Relaxed structures from a DFT study of these cases:
- N on C's site with added H near the interface of SiO2 on 4H-SiC(11-20)
- N on C's site near the interface of SiO2 on 4H-SiC(11-20)

They can include metastable forms and reference structures, such as a clean host or a free molecule. Learned potentials proposed many of the starting structures, and made any amorphous part.

A periodic cell (C79H4NO57Si106, charge -1), relaxed in HSE06:
247
Lattice="10.6618 0 0 0 10.0772 0 0.455 0.5969 26.1351" pbc="T T T"
C 8.114 2.116 0.539
Si 2.817 0.152 0.626
C 2.842 2.075 0.588
C 4.567 7.078 0.649
C 6.429 9.525 0.639
Si 8.133 0.214 0.737
Si 4.587 5.187 0.721
C 10.068 7.222 0.747
Si 6.361 7.624 0.674
Si 1.041 2.637 0.78
Si 6.344 2.732 0.782
C 0.955 4.533 0.787
C 6.354 4.602 0.83
Si 9.941 5.354 0.797
C 1.094 9.513 0.751
Si 1.192 7.67 0.897
Si 9.041 2.731 2.146
Si 5.471 0.149 2.179
Si 0.15 0.173 2.229
Si 3.718 2.669 2.188
C 3.708 4.553 2.24
C 7.296 7.112 2.224
Si 3.743 7.714 2.247
Si 9.072 7.775 2.242
C 3.696 9.618 2.192
C 9.039 9.661 2.238
C 5.481 2.038 2.264
C 0.141 2.058 2.27
C 9.05 4.623 2.275
Si 1.936 5.164 2.294
Si 7.273 5.229 2.317
C 2.009 7.034 2.374
Si 2.829 0.171 3.747
C 2.82 2.063 3.738
C 8.16 2.092 3.722
C 6.386 9.62 3.728
Si 8.156 0.199 3.767
Si 1.04 2.684 3.8
Si 6.378 2.686 3.786
C 1.046 4.566 3.82
C 6.378 4.576 3.815
Si 4.607 5.204 3.781
Si 9.941 5.217 3.81
C 4.643 7.103 3.766
C 9.947 7.118 3.781
Si 1.067 7.724 3.828
Si 6.409 7.737 3.768
C 1.057 9.613 3.761
Si 0.168 0.173 5.31
Si 5.498 0.173 5.286
C 0.16 2.064 5.326
C 5.495 2.066 5.312
Si 3.717 2.689 5.291
Si 9.05 2.699 5.294
C 3.722 4.58 5.311
C 9.053 4.586 5.328
Si 1.949 5.209 5.34
Si 7.278 5.214 5.336
C 1.959 7.104 5.345
C 7.291 7.11 5.302
Si 3.736 7.73 5.304
Si 9.061 7.739 5.316
C 3.723 9.619 5.279
C 9.049 9.63 5.295
Si 2.838 0.176 6.827
Si 8.168 0.18 6.839
C 2.832 2.071 6.823
C 8.164 2.074 6.831
Si 4.619 5.214 6.85
C 4.628 7.108 6.828
C 9.958 7.113 6.842
Si 6.402 7.736 6.839
C 1.062 9.623 6.841
C 6.393 9.624 6.818
Si 1.056 2.693 6.864
Si 6.387 2.695 6.853
C 1.063 4.582 6.866
C 6.393 4.584 6.858
Si 9.951 5.217 6.859
Si 1.072 7.735 6.873
C 3.731 9.625 8.345
C 0.17 2.073 8.4
C 5.501 2.073 8.38
Si 3.724 2.695 8.37
Si 9.057 2.698 8.382
C 3.734 4.584 8.378
C 9.065 4.587 8.381
Si 1.961 5.217 8.403
Si 7.29 5.219 8.39
C 1.967 7.113 8.397
C 7.301 7.113 8.363
Si 3.742 7.739 8.369
Si 9.076 7.738 8.382
C 9.063 9.627 8.365
Si 0.177 10.256 8.391
Si 5.505 10.256 8.366
C 2.838 2.07 9.89
C 8.164 2.075 9.909
Si 6.389 2.699 9.929
C 1.078 4.588 9.934
C 6.405 4.588 9.918
Si 4.632 5.226 9.916
Si 9.967 5.218 9.915
C 4.637 7.116 9.879
C 9.983 7.113 9.904
Si 1.098 7.741 9.95
Si 6.412 7.743 9.899
C 1.071 9.631 9.918
C 6.399 9.632 9.889
Si 2.851 10.246 9.9
Si 8.174 10.257 9.906
Si 1.064 2.697 9.951
Si 3.718 2.705 11.427
C 3.75 4.596 11.448
C 9.079 4.586 11.435
Si 7.306 5.233 11.447
C 7.327 7.124 11.417
Si 9.099 7.748 11.435
C 3.736 9.605 11.405
C 9.075 9.633 11.421
Si 5.493 10.26 11.436
C 5.493 2.083 11.461
C 10.821 2.088 11.502
Si 9.052 2.697 11.452
Si 1.981 5.223 11.476
C 2.006 7.114 11.49
Si 3.785 7.72 11.451
Si 10.848 10.262 11.474
N 4.768 7.007 12.74
C 2.783 2.053 12.877
Si 9.999 5.237 12.947
Si 6.376 7.744 12.921
C 6.385 9.629 12.937
C 8.131 2.055 12.974
Si 6.377 2.723 13.014
C 1.126 4.629 13.032
C 6.421 4.612 12.992
Si 4.651 5.25 12.98
C 10.004 7.117 12.956
C 1.067 9.627 12.996
Si 2.857 10.232 12.986
Si 8.145 10.224 12.953
Si 1.075 2.727 13.058
Si 1.133 7.759 13.051
Si 3.626 2.606 14.398
Si 9.03 2.72 14.426
C 7.298 7.167 14.446
Si 9.055 7.705 14.448
C 9.062 9.556 14.431
C 3.809 9.698 14.363
C 5.418 2.089 14.521
C 3.785 4.55 14.538
C 9.076 4.606 14.452
Si 7.325 5.313 14.478
Si 10.789 10.192 14.523
Si 5.466 10.255 14.503
C 10.779 2.024 14.596
Si 2.054 5.355 14.575
C 2.006 7.223 14.634
Si 3.553 8.199 15.215
H 8.549 9.92 15.329
H 2.913 2.212 15.625
O 4.86 7.311 15.696
O 5.525 2.727 15.83
O 1.004 5.002 15.782
O 6.468 5.037 15.844
O 9.753 6.919 15.767
O 6.277 9.509 15.754
Si 5.019 4.31 15.948
Si 10.069 5.3 15.872
Si 6.369 7.875 15.909
O 0.606 9.452 15.905
O 8.504 2.342 15.954
O 0.381 2.419 15.989
Si 1.391 8.064 16.248
O 2.882 8.526 16.688
Si 9.734 2.813 16.924
O 9.645 4.433 17.189
O 4.343 4.595 17.385
O 7.02 7.538 17.373
O 0.909 7.277 17.6
O 9.737 2.106 18.349
Si 7.025 8.12 18.887
Si 4.401 4.307 18.959
O 5.566 8.803 19.044
Si 1.343 7.702 19.098
O 8.349 9.053 19.058
O 3.922 2.816 19.284
O 2.921 8.002 19.296
O 5.931 4.452 19.444
O 0.386 8.963 19.439
O 3.626 10.411 19.555
O 3.463 5.326 19.772
Si 4.14 8.925 19.787
Si 9.265 2.205 19.884
O 7.717 2.613 19.981
O 1.11 6.471 20.136
O 7.184 7.096 20.128
Si 9.605 9.313 20.06
Si 3.245 1.713 20.219
O 1.653 1.954 20.286
O 9.512 0.764 20.526
Si 6.793 3.759 20.616
O 10.135 3.234 20.772
Si 2.323 5.677 20.861
O 7.676 4.892 21.331
Si 0.943 2.933 21.352
O 9.551 8.487 21.432
O 4.395 8.619 21.362
O 1.73 4.327 21.495
Si 7.132 6.382 21.573
O 5.82 3.188 21.745
O 3.714 1.742 21.767
O 5.608 6.402 22.12
O 2.986 6.518 22.078
Si 4.334 7.363 22.37
Si 4.971 2.187 22.653
O 0.977 2.246 22.831
O 8.046 6.994 22.761
Si 8.903 8.354 22.883
O 5.856 0.913 23.038
O 7.906 9.554 23.244
O 4.382 7.902 23.892
Si 7.144 0.681 23.979
O 8.052 2.025 23.96
O 4.508 2.911 24.01
O 10.094 8.278 23.986
O 10.04 3.75 24.077
Si 0.854 3.107 24.191
O 2.213 4.002 24.367
O 7.607 4.559 24.464
Si 8.643 3.294 24.773
Si 3.642 3.661 25.126
Si 3.967 8.347 25.375
Si 10.308 8.978 25.421
O 6.465 10.512 25.448
O 4.331 5.083 25.54
Si 7.791 5.791 25.527
O 7.473 7.411 25.487
O 0.979 9.946 25.542
O 3.875 9.982 25.485
O 9.165 10.118 25.554
O 0.766 2.442 25.666
H 6.023 2.912 25.746
O 9.399 5.646 25.696
O 2.484 7.738 25.713
H 1.932 5.527 26.05

A periodic cell (C79H5NO57Si106), relaxed in r2SCAN:
248
Lattice="10.6618 0 0 0 10.0772 0 0.455 0.5969 26.1351" pbc="T T T"
C 8.117 2.124 0.514
Si 2.825 0.167 0.607
C 2.843 2.087 0.576
C 4.573 7.09 0.639
C 6.436 9.534 0.627
Si 8.139 0.226 0.711
Si 4.591 5.198 0.696
C 10.072 7.232 0.731
Si 6.365 7.637 0.654
C 1.106 9.523 0.742
Si 1.04 2.646 0.765
Si 6.347 2.74 0.758
C 0.957 4.543 0.768
C 6.358 4.612 0.801
Si 9.944 5.364 0.768
Si 1.196 7.68 0.875
Si 9.045 2.743 2.125
Si 0.152 0.186 2.213
Si 5.474 0.164 2.162
C 5.486 2.052 2.249
Si 3.722 2.682 2.172
C 3.712 4.566 2.224
C 7.298 7.123 2.21
Si 3.746 7.726 2.233
Si 9.074 7.785 2.223
C 3.701 9.63 2.18
C 9.042 9.672 2.221
C 0.145 2.07 2.26
C 9.053 4.634 2.254
Si 1.939 5.177 2.275
Si 7.275 5.239 2.292
C 2.01 7.047 2.359
Si 2.832 0.183 3.733
Si 8.16 0.211 3.75
C 2.825 2.075 3.73
C 8.164 2.104 3.712
C 6.39 9.632 3.718
Si 1.044 2.696 3.787
Si 6.382 2.698 3.77
C 1.049 4.578 3.808
C 6.381 4.588 3.8
Si 4.61 5.215 3.765
Si 9.942 5.228 3.791
C 4.644 7.115 3.759
C 9.949 7.13 3.771
Si 1.069 7.735 3.813
Si 6.412 7.748 3.752
C 1.06 9.625 3.753
Si 0.172 0.185 5.299
Si 5.502 0.184 5.273
C 0.166 2.076 5.321
C 5.5 2.078 5.305
Si 3.722 2.7 5.279
Si 9.054 2.71 5.281
C 3.725 4.591 5.304
C 9.056 4.597 5.32
Si 1.95 5.22 5.327
Si 7.28 5.225 5.32
C 1.96 7.116 5.34
C 7.292 7.121 5.295
Si 3.737 7.742 5.293
Si 9.063 7.751 5.304
C 3.727 9.63 5.274
C 9.053 9.642 5.288
Si 2.842 0.187 6.817
Si 8.173 0.191 6.829
C 2.837 2.082 6.823
C 8.169 2.086 6.829
Si 6.392 2.705 6.842
Si 4.621 5.224 6.839
Si 9.953 5.228 6.849
C 4.629 7.119 6.827
C 9.959 7.124 6.841
Si 6.405 7.747 6.827
C 1.065 9.635 6.841
C 6.397 9.635 6.816
Si 1.06 2.705 6.856
C 1.066 4.594 6.865
C 6.396 4.595 6.853
Si 1.072 7.747 6.864
C 3.734 9.636 8.348
Si 0.18 0.191 8.386
Si 5.51 0.19 8.357
C 0.175 2.086 8.403
C 5.506 2.084 8.381
Si 3.728 2.705 8.364
Si 9.061 2.709 8.377
C 3.736 4.595 8.379
C 9.069 4.598 8.383
Si 1.961 5.227 8.399
Si 7.294 5.227 8.381
C 1.967 7.124 8.403
C 7.302 7.123 8.364
Si 3.741 7.749 8.355
Si 9.079 7.751 8.375
C 9.066 9.638 8.366
C 2.841 2.085 9.896
C 8.171 2.087 9.916
Si 6.395 2.707 9.925
C 1.081 4.601 9.943
C 6.409 4.598 9.921
Si 4.636 5.223 9.909
Si 9.967 5.228 9.916
C 4.646 7.118 9.883
C 9.978 7.124 9.913
Si 1.089 7.756 9.947
Si 6.421 7.758 9.889
C 1.072 9.644 9.928
C 6.403 9.642 9.892
Si 2.848 10.266 9.892
Si 8.182 10.269 9.904
Si 1.064 2.71 9.952
Si 3.719 2.703 11.434
C 9.083 4.599 11.449
Si 7.311 5.231 11.447
C 7.323 7.127 11.422
Si 3.745 7.763 11.366
Si 9.11 7.761 11.445
C 3.736 9.626 11.409
C 9.078 9.645 11.433
Si 5.502 10.274 11.43
C 5.497 2.092 11.469
C 10.828 2.101 11.516
Si 9.058 2.709 11.458
C 3.752 4.606 11.458
Si 1.976 5.232 11.487
C 2.002 7.128 11.508
Si 10.853 10.275 11.485
N 4.748 7.054 12.776
C 2.79 2.057 12.901
Si 6.467 7.789 12.924
C 6.394 9.65 12.942
C 8.137 2.072 12.988
Si 6.382 2.722 13.024
C 6.419 4.622 13.003
Si 4.642 5.175 13.001
Si 9.997 5.247 12.969
C 10.001 7.13 12.982
C 1.066 9.639 13.024
Si 2.853 10.233 13.002
Si 8.158 10.248 12.962
Si 1.076 2.739 13.077
C 1.13 4.646 13.055
Si 1.132 7.775 13.089
H 4.271 7.545 13.552
C 3.839 9.635 14.35
Si 3.625 2.613 14.423
C 9.05 9.569 14.447
C 5.415 2.087 14.535
Si 9.025 2.733 14.451
C 9.07 4.619 14.476
Si 7.322 5.318 14.501
C 7.285 7.178 14.471
Si 9.053 7.718 14.48
Si 10.774 10.207 14.549
Si 5.484 10.253 14.521
C 10.775 2.035 14.612
C 3.782 4.563 14.569
Si 2.041 5.371 14.615
C 2.005 7.245 14.697
H 8.541 9.941 15.344
Si 3.51 8.269 15.373
H 2.913 2.201 15.646
O 0.992 4.997 15.812
O 9.751 6.93 15.798
O 4.827 7.351 15.786
O 6.283 9.518 15.781
O 5.528 2.732 15.859
O 6.459 5.056 15.867
Si 10.055 5.3 15.915
O 0.557 9.461 15.941
O 8.49 2.343 15.971
O 0.376 2.417 16.027
Si 5.018 4.314 15.992
Si 6.366 7.881 15.956
Si 1.328 8.072 16.31
O 2.801 8.619 16.789
Si 9.718 2.799 16.963
O 9.625 4.426 17.222
O 4.319 4.606 17.408
O 7.05 7.519 17.388
O 0.892 7.235 17.639
O 9.718 2.073 18.374
Si 7.032 8.108 18.912
Si 4.401 4.292 18.988
O 5.558 8.777 19.015
Si 1.341 7.673 19.143
O 8.353 9.05 19.063
O 3.92 2.794 19.28
O 2.925 7.96 19.317
O 5.946 4.431 19.425
O 0.397 8.953 19.45
O 3.616 10.381 19.552
O 3.476 5.311 19.814
Si 4.144 8.898 19.793
Si 9.255 2.177 19.919
O 7.702 2.57 20.007
Si 9.61 9.293 20.077
Si 3.234 1.688 20.215
O 1.105 6.442 20.175
O 7.18 7.09 20.155
O 1.639 1.933 20.269
O 9.521 0.739 20.566
Si 6.788 3.739 20.62
O 10.128 3.221 20.786
Si 2.325 5.652 20.903
O 7.688 4.865 21.327
Si 0.941 2.902 21.357
O 9.546 8.428 21.422
O 4.428 8.588 21.36
O 1.738 4.291 21.517
Si 7.135 6.351 21.593
O 5.779 3.197 21.733
O 3.693 1.717 21.765
O 5.606 6.35 22.131
O 2.983 6.508 22.113
Si 4.349 7.338 22.38
Si 4.956 2.172 22.643
O 0.974 2.202 22.831
O 8.043 6.963 22.788
Si 8.902 8.328 22.882
O 5.856 0.898 23.001
O 7.91 9.541 23.218
Si 7.144 0.674 23.946
O 8.048 2.025 23.921
O 4.419 7.904 23.89
O 4.51 2.891 24.008
O 10.043 3.751 24.045
O 10.103 8.268 23.974
Si 0.852 3.093 24.176
O 2.212 3.994 24.343
O 7.604 4.565 24.429
Si 8.64 3.296 24.734
Si 3.641 3.665 25.108
Si 3.979 8.359 25.363
Si 10.315 8.986 25.401
O 6.461 10.515 25.419
O 4.33 5.093 25.514
Si 7.792 5.803 25.49
O 7.478 7.43 25.463
O 0.99 9.954 25.512
O 3.883 9.997 25.464
O 9.172 10.129 25.527
O 0.757 2.444 25.66
H 6.024 2.91 25.729
O 9.402 5.659 25.664
O 2.495 7.744 25.695
H 1.938 5.533 26.03

A periodic cell (C79H5NO57Si106, charge +1, net moment 1 μB), relaxed in r2SCAN:
248
Lattice="10.6618 0 0 0 10.0772 0 0.455 0.5969 26.1351" pbc="T T T"
C 8.116 2.125 0.514
Si 2.823 0.169 0.608
C 2.842 2.089 0.577
C 4.572 7.09 0.642
C 6.434 9.534 0.625
Si 8.137 0.226 0.709
Si 4.589 5.199 0.696
C 10.07 7.232 0.732
Si 6.363 7.638 0.653
C 1.105 9.524 0.744
Si 1.039 2.647 0.765
Si 6.346 2.74 0.757
C 0.955 4.543 0.768
C 6.356 4.612 0.802
Si 9.942 5.364 0.767
Si 1.194 7.68 0.875
Si 9.043 2.743 2.122
Si 0.149 0.186 2.212
Si 5.472 0.164 2.16
Si 3.72 2.682 2.171
C 3.709 4.566 2.226
C 7.295 7.123 2.212
Si 3.743 7.726 2.233
Si 9.071 7.785 2.221
C 3.698 9.63 2.185
C 9.039 9.672 2.222
C 0.143 2.07 2.261
C 5.484 2.052 2.25
C 9.051 4.634 2.255
Si 1.937 5.177 2.273
Si 7.273 5.239 2.29
C 2.008 7.047 2.361
Si 2.829 0.182 3.733
Si 8.157 0.211 3.747
C 2.822 2.074 3.732
C 8.162 2.103 3.713
C 6.386 9.631 3.721
Si 1.041 2.696 3.785
Si 6.38 2.698 3.768
C 1.046 4.577 3.809
C 6.378 4.588 3.801
Si 4.607 5.214 3.762
Si 9.939 5.228 3.789
C 4.641 7.114 3.762
C 9.945 7.129 3.774
Si 1.065 7.734 3.811
Si 6.408 7.747 3.75
C 1.057 9.624 3.756
Si 0.167 0.184 5.296
Si 5.498 0.183 5.271
C 0.162 2.075 5.323
C 5.497 2.076 5.308
Si 3.719 2.699 5.276
Si 9.051 2.709 5.278
C 3.721 4.589 5.306
C 9.053 4.596 5.322
Si 1.947 5.219 5.324
Si 7.277 5.224 5.317
C 1.956 7.115 5.343
C 7.288 7.12 5.299
Si 3.733 7.74 5.291
Si 9.059 7.75 5.301
C 3.723 9.629 5.281
C 9.049 9.641 5.292
Si 2.836 0.185 6.817
Si 8.168 0.19 6.825
C 2.833 2.079 6.826
C 8.165 2.084 6.832
Si 6.389 2.704 6.838
Si 4.618 5.221 6.834
Si 9.949 5.226 6.845
C 4.625 7.116 6.832
C 9.954 7.123 6.845
Si 6.4 7.745 6.825
C 1.06 9.633 6.846
C 6.391 9.633 6.821
Si 1.056 2.703 6.852
C 1.062 4.592 6.867
C 6.392 4.593 6.856
Si 1.067 7.745 6.86
C 0.171 2.084 8.406
C 5.501 2.082 8.385
Si 3.724 2.702 8.358
Si 9.057 2.708 8.372
C 3.731 4.591 8.381
C 9.065 4.596 8.386
Si 1.956 5.224 8.393
Si 7.291 5.225 8.377
C 1.962 7.122 8.407
C 7.296 7.121 8.369
Si 3.735 7.745 8.352
Si 9.073 7.748 8.372
C 3.729 9.631 8.361
C 9.06 9.636 8.371
Si 0.173 10.267 8.381
Si 5.505 10.266 8.355
C 2.835 2.078 9.9
C 8.167 2.085 9.92
Si 1.057 2.708 9.946
Si 6.392 2.705 9.92
C 1.077 4.598 9.945
C 6.406 4.595 9.925
Si 4.633 5.218 9.901
Si 9.962 5.225 9.912
C 4.642 7.114 9.89
C 9.971 7.121 9.918
Si 1.08 7.751 9.94
Si 6.417 7.753 9.888
C 1.063 9.641 9.935
C 6.396 9.638 9.901
Si 2.836 10.262 9.889
Si 8.176 10.269 9.901
Si 3.716 2.702 11.422
Si 7.309 5.226 11.444
C 7.314 7.124 11.432
Si 3.737 7.747 11.362
Si 9.104 7.757 11.445
C 3.735 9.613 11.431
C 9.065 9.641 11.44
Si 5.499 10.275 11.427
C 5.492 2.089 11.475
C 10.822 2.101 11.519
Si 9.052 2.71 11.455
C 3.746 4.597 11.455
C 9.08 4.599 11.453
Si 1.969 5.227 11.481
C 1.996 7.125 11.508
Si 10.838 10.277 11.479
N 4.741 7.03 12.781
C 2.785 2.068 12.906
Si 6.464 7.774 12.934
C 8.131 2.069 12.994
Si 6.385 2.721 13.02
C 6.421 4.614 13.009
Si 4.645 5.141 12.987
Si 9.992 5.248 12.969
C 10.003 7.133 12.987
C 1.057 9.643 13.029
C 6.374 9.639 12.954
Si 8.155 10.248 12.965
Si 2.815 10.27 12.959
Si 1.06 2.747 13.074
C 1.127 4.649 13.056
Si 1.127 7.775 13.076
H 4.217 7.361 13.589
C 3.865 9.649 14.325
Si 3.624 2.63 14.424
C 5.415 2.096 14.55
Si 9.019 2.74 14.457
C 9.069 4.626 14.481
Si 7.322 5.315 14.507
C 7.289 7.178 14.48
Si 9.058 7.719 14.484
C 9.038 9.571 14.451
Si 10.752 10.224 14.542
Si 5.55 10.283 14.537
C 10.769 2.046 14.611
C 3.782 4.559 14.574
Si 2.037 5.361 14.61
C 2.03 7.248 14.685
Si 3.517 8.217 15.363
H 8.543 9.945 15.356
H 2.928 2.149 15.637
O 0.995 5.015 15.813
O 9.767 6.94 15.801
O 4.84 7.347 15.758
O 6.275 9.517 15.803
O 5.53 2.739 15.862
O 6.456 5.063 15.871
Si 10.056 5.306 15.922
O 0.546 9.484 15.932
O 8.488 2.346 15.973
O 0.374 2.429 16.021
Si 5.018 4.321 16.009
Si 6.389 7.873 15.971
Si 1.335 8.117 16.303
O 2.817 8.743 16.712
Si 9.717 2.801 16.972
O 9.626 4.431 17.223
O 4.314 4.619 17.413
O 7.052 7.51 17.397
O 0.959 7.263 17.62
O 9.72 2.07 18.374
Si 7.048 8.109 18.93
Si 4.409 4.3 19.001
O 5.582 8.794 19.011
Si 1.375 7.691 19.145
O 8.379 9.036 19.053
O 3.901 2.811 19.279
O 2.959 7.989 19.261
O 5.961 4.419 19.409
O 0.412 8.957 19.439
O 3.647 10.398 19.55
O 3.506 5.338 19.822
Si 4.169 8.914 19.795
Si 9.26 2.173 19.927
O 7.707 2.563 20.008
Si 9.626 9.288 20.081
Si 3.237 1.695 20.223
O 1.139 6.457 20.164
O 7.183 7.089 20.163
O 1.639 1.92 20.271
O 9.53 0.734 20.564
Si 6.794 3.735 20.62
O 10.135 3.222 20.78
Si 2.343 5.654 20.909
O 7.692 4.862 21.325
Si 0.946 2.899 21.357
O 9.561 8.419 21.42
O 4.433 8.581 21.355
O 1.751 4.287 21.496
Si 7.142 6.346 21.605
O 5.772 3.201 21.723
O 3.693 1.723 21.77
O 5.612 6.35 22.137
O 2.988 6.511 22.122
Si 4.356 7.338 22.388
Si 4.961 2.175 22.646
O 0.976 2.207 22.831
O 8.055 6.961 22.79
Si 8.912 8.328 22.883
O 5.863 0.901 22.994
O 7.917 9.542 23.208
Si 7.149 0.672 23.943
O 8.052 2.025 23.919
O 4.425 7.913 23.892
O 4.516 2.895 24.01
O 10.044 3.753 24.044
O 10.111 8.269 23.974
Si 0.852 3.095 24.178
O 2.213 3.994 24.342
O 7.602 4.565 24.428
Si 8.641 3.297 24.732
Si 3.642 3.667 25.108
Si 3.979 8.362 25.366
Si 10.316 8.987 25.401
O 6.462 10.511 25.414
O 4.328 5.096 25.515
Si 7.79 5.803 25.489
O 7.476 7.43 25.463
O 0.99 9.956 25.516
O 3.884 10 25.468
O 9.17 10.128 25.526
O 0.755 2.445 25.662
H 6.022 2.906 25.73
O 9.4 5.658 25.665
O 2.495 7.746 25.696
H 1.937 5.533 26.031

A periodic cell (C79H5NO57Si106, charge +2), relaxed in r2SCAN:
248
Lattice="10.6618 0 0 0 10.0772 0 0.455 0.5969 26.1351" pbc="T T T"
C 8.113 2.126 0.512
Si 2.824 0.179 0.603
C 2.84 2.094 0.575
C 4.567 7.092 0.641
Si 6.36 7.636 0.648
C 6.431 9.534 0.617
Si 8.136 0.231 0.705
Si 4.585 5.201 0.691
C 10.066 7.232 0.733
C 1.099 9.528 0.738
Si 1.036 2.648 0.757
Si 6.342 2.742 0.75
C 0.951 4.545 0.767
C 6.352 4.613 0.798
Si 9.936 5.362 0.763
Si 1.188 7.672 0.877
Si 9.037 2.742 2.117
Si 0.144 0.186 2.22
Si 5.471 0.167 2.156
C 5.482 2.054 2.249
Si 3.716 2.685 2.167
C 3.707 4.569 2.225
C 7.291 7.122 2.211
Si 3.743 7.727 2.23
Si 9.066 7.783 2.223
C 3.694 9.63 2.184
C 9.035 9.671 2.222
C 0.141 2.069 2.259
C 9.048 4.633 2.254
Si 1.931 5.176 2.271
Si 7.267 5.237 2.286
C 2.006 7.049 2.364
Si 2.828 0.184 3.734
Si 8.154 0.211 3.75
C 2.821 2.075 3.733
C 8.16 2.102 3.713
Si 6.405 7.746 3.75
C 6.383 9.629 3.719
Si 1.038 2.695 3.783
Si 6.376 2.698 3.766
C 1.044 4.577 3.809
C 6.376 4.587 3.8
Si 4.603 5.214 3.761
Si 9.935 5.226 3.788
C 4.637 7.113 3.762
C 9.942 7.127 3.774
Si 1.062 7.733 3.815
C 1.055 9.622 3.756
Si 0.165 0.185 5.301
Si 5.497 0.184 5.273
C 0.16 2.074 5.323
C 5.496 2.075 5.308
Si 3.717 2.699 5.276
Si 9.048 2.709 5.278
C 3.72 4.588 5.307
C 9.051 4.595 5.322
Si 1.945 5.218 5.324
Si 7.274 5.222 5.317
C 1.954 7.113 5.345
C 7.285 7.118 5.299
Si 3.732 7.738 5.293
Si 9.056 7.748 5.304
C 3.722 9.627 5.285
C 9.046 9.638 5.292
Si 2.832 0.186 6.82
Si 8.167 0.19 6.829
C 2.832 2.077 6.828
C 8.164 2.082 6.833
Si 6.387 2.703 6.838
Si 4.616 5.219 6.835
Si 9.947 5.224 6.846
C 4.623 7.114 6.833
C 9.952 7.121 6.846
Si 6.398 7.743 6.827
C 1.058 9.631 6.847
C 6.39 9.63 6.822
Si 1.054 2.703 6.853
C 1.06 4.591 6.867
C 6.391 4.591 6.857
Si 1.065 7.742 6.863
C 0.169 2.083 8.407
C 5.5 2.079 8.387
Si 3.723 2.701 8.359
Si 9.055 2.707 8.373
C 3.73 4.588 8.382
C 9.064 4.595 8.387
Si 1.954 5.222 8.394
Si 7.29 5.223 8.377
C 1.96 7.12 8.409
C 7.296 7.118 8.37
Si 3.734 7.74 8.354
Si 9.071 7.746 8.374
C 3.73 9.627 8.369
C 9.058 9.634 8.373
Si 0.17 10.267 8.383
Si 5.504 10.266 8.358
C 2.833 2.076 9.902
C 8.166 2.083 9.922
Si 1.054 2.709 9.947
Si 6.392 2.703 9.919
C 1.076 4.597 9.946
C 6.405 4.592 9.926
Si 4.633 5.214 9.901
Si 9.961 5.223 9.913
C 4.642 7.11 9.89
C 9.97 7.12 9.92
Si 1.079 7.748 9.941
Si 6.417 7.749 9.89
C 1.058 9.639 9.937
C 6.397 9.634 9.902
Si 2.826 10.265 9.892
Si 8.176 10.268 9.903
Si 3.715 2.703 11.422
Si 7.31 5.221 11.445
C 7.314 7.119 11.433
Si 3.737 7.735 11.364
Si 9.104 7.753 11.448
C 3.742 9.604 11.437
C 9.061 9.638 11.444
Si 5.501 10.276 11.428
C 5.49 2.086 11.476
C 10.82 2.101 11.52
Si 9.05 2.71 11.457
C 3.745 4.595 11.456
C 9.08 4.597 11.456
Si 1.967 5.226 11.482
C 1.995 7.124 11.51
Si 10.834 10.279 11.481
N 4.743 7.023 12.78
C 2.783 2.073 12.907
Si 6.466 7.763 12.937
C 6.373 9.63 12.948
C 8.13 2.068 12.998
Si 6.385 2.717 13.017
C 6.421 4.609 13.013
Si 4.645 5.135 12.989
Si 9.99 5.249 12.973
C 10.003 7.133 12.99
C 1.054 9.645 13.032
Si 8.158 10.249 12.973
Si 2.801 10.283 12.962
Si 1.053 2.751 13.075
C 1.127 4.651 13.058
Si 1.125 7.775 13.074
H 4.214 7.349 13.587
C 3.883 9.652 14.299
Si 3.614 2.634 14.43
Si 9.018 2.744 14.462
C 9.07 4.628 14.485
Si 7.324 5.313 14.513
C 7.29 7.175 14.483
Si 9.06 7.719 14.49
C 9.035 9.571 14.456
Si 10.747 10.232 14.545
Si 5.564 10.282 14.542
C 5.408 2.1 14.558
C 10.768 2.051 14.611
C 3.781 4.558 14.576
Si 2.038 5.361 14.612
C 2.039 7.255 14.681
Si 3.526 8.212 15.35
H 8.546 9.946 15.363
H 2.924 2.144 15.644
O 0.997 5.027 15.815
O 9.77 6.945 15.805
O 4.842 7.346 15.755
O 6.275 9.512 15.805
O 5.542 2.74 15.853
O 6.454 5.061 15.874
Si 10.057 5.31 15.929
O 0.543 9.497 15.934
O 8.49 2.347 15.976
O 0.375 2.438 16.017
Si 5.015 4.325 16.016
Si 6.395 7.867 15.979
Si 1.346 8.141 16.3
O 2.833 8.796 16.677
Si 9.719 2.803 16.978
O 9.629 4.432 17.226
O 4.31 4.617 17.416
O 7.055 7.503 17.402
O 0.992 7.28 17.612
O 9.725 2.066 18.375
Si 7.059 8.11 18.936
Si 4.411 4.3 19.008
O 5.599 8.808 19.01
O 8.399 9.024 19.045
Si 1.396 7.701 19.146
O 2.982 7.994 19.236
O 3.905 2.809 19.277
O 5.965 4.42 19.407
O 0.429 8.963 19.437
O 3.651 10.399 19.554
O 3.509 5.338 19.827
Si 4.184 8.919 19.793
Si 9.26 2.17 19.928
O 7.707 2.56 20.003
Si 9.64 9.285 20.078
Si 3.237 1.696 20.222
O 1.153 6.468 20.16
O 7.185 7.092 20.171
O 1.64 1.924 20.266
O 9.531 0.729 20.563
Si 6.798 3.733 20.619
O 10.133 3.22 20.78
Si 2.346 5.655 20.913
O 7.696 4.86 21.325
Si 0.945 2.9 21.352
O 9.572 8.415 21.417
O 4.44 8.575 21.351
O 1.745 4.292 21.498
Si 7.146 6.342 21.609
O 5.777 3.2 21.723
O 3.689 1.728 21.771
O 5.619 6.347 22.148
O 2.992 6.509 22.126
Si 4.361 7.335 22.387
Si 4.96 2.176 22.642
O 0.975 2.207 22.828
O 8.064 6.957 22.794
Si 8.918 8.325 22.875
O 5.859 0.897 22.992
O 7.924 9.539 23.209
Si 7.148 0.669 23.932
O 8.051 2.021 23.919
O 4.424 7.917 23.891
O 4.518 2.893 24.011
O 10.042 3.757 24.044
O 10.116 8.269 23.973
Si 0.85 3.096 24.171
O 2.209 3.997 24.343
O 7.596 4.563 24.426
Si 8.638 3.297 24.722
Si 3.641 3.67 25.099
Si 3.977 8.366 25.361
Si 10.308 8.979 25.401
O 6.465 10.508 25.41
O 4.323 5.099 25.513
Si 7.786 5.804 25.48
O 7.474 7.433 25.462
O 0.987 9.961 25.531
O 3.879 10.004 25.468
O 9.178 10.132 25.529
O 0.754 2.443 25.657
H 6.018 2.902 25.727
O 9.395 5.661 25.662
O 2.489 7.754 25.696
H 1.932 5.533 26.028
